Relaxed point defects in NaZr6C2 (P-3m1)

Each is one defect in a periodic cell, named by the atoms that it adds and removes. Nearby atoms may have rearranged, and its site needn't be the most stable one. Unless it was free, the lattice is the bulk crystal's, which may come from another functional.

One interstitial He atom (C16HeNa8Zr48, net moment 4.2 μB), relaxed in r2SCAN with the lattice free:
73
Lattice="-3.3246 -5.7584 0.0008 -6.6493 0 0 0 0.0062 -38.8218" pbc="T T T"
He -3.323 -3.846 -38.251
Na -6.648 -1.925 -37.06
Na -8.243 -4.844 -36.932
Na -5.053 -4.844 -36.932
Na -3.323 -1.848 -36.934
Zr -6.648 -3.837 -33.954
Zr -4.993 -0.971 -33.955
Zr -1.653 -0.971 -33.955
Zr -3.323 -3.845 -33.941
Zr -8.309 -2.885 -31.53
Zr -4.987 -2.885 -31.53
Zr -6.648 -0.007 -31.531
Zr -3.323 -0.006 -31.537
Zr -6.648 -3.845 -28.762
Zr -3.323 -3.845 -28.763
Zr -4.985 -0.965 -28.762
Zr -1.661 -0.965 -28.762
C -8.31 -2.885 -27.497
C -4.985 -2.885 -27.497
C -6.648 -0.006 -27.497
C -3.323 -0.006 -27.497
Zr -8.31 -4.804 -26.239
Zr -4.985 -4.804 -26.239
Zr -6.648 -1.925 -26.24
Zr -3.323 -1.925 -26.24
Zr -8.31 -2.884 -23.348
Zr -4.985 -2.884 -23.348
Zr -6.648 -0.005 -23.349
Zr -3.323 -0.005 -23.349
C -8.31 -4.803 -22.092
C -4.985 -4.803 -22.092
C -6.648 -1.924 -22.092
C -3.323 -1.924 -22.093
Zr -6.648 -3.844 -20.838
Zr -3.323 -3.844 -20.838
Zr -4.985 -0.964 -20.838
Zr -1.661 -0.964 -20.838
Zr -8.31 -4.803 -17.942
Zr -4.985 -4.803 -17.942
Zr -6.648 -1.924 -17.942
Zr -3.323 -1.924 -17.942
C -6.648 -3.843 -16.687
C -3.323 -3.843 -16.687
C -4.985 -0.964 -16.688
C -1.661 -0.964 -16.688
Zr -8.31 -2.883 -15.431
Zr -4.985 -2.883 -15.431
Zr -6.648 -0.004 -15.432
Zr -3.323 -0.004 -15.432
Zr -6.648 -3.842 -12.54
Zr -3.323 -3.842 -12.541
Zr -4.986 -0.963 -12.541
Zr -1.661 -0.963 -12.541
C -8.31 -2.882 -11.282
C -4.986 -2.882 -11.282
C -6.648 -0.004 -11.283
C -3.323 -0.003 -11.284
Zr -8.311 -4.801 -10.018
Zr -4.985 -4.801 -10.018
Zr -6.648 -1.923 -10.016
Zr -3.323 -1.923 -10.019
Zr -3.323 -0.003 -7.26
Zr -8.312 -2.884 -7.243
Zr -4.984 -2.884 -7.243
Zr -6.648 -0.002 -7.243
Zr -8.301 -4.808 -4.834
Zr -4.994 -4.808 -4.834
Zr -6.648 -1.923 -4.815
Zr -3.323 -1.913 -4.835
Na -3.323 -3.842 -1.981
Na -6.648 -3.849 -1.722
Na -4.98 -0.961 -1.722
Na -1.666 -0.961 -1.722
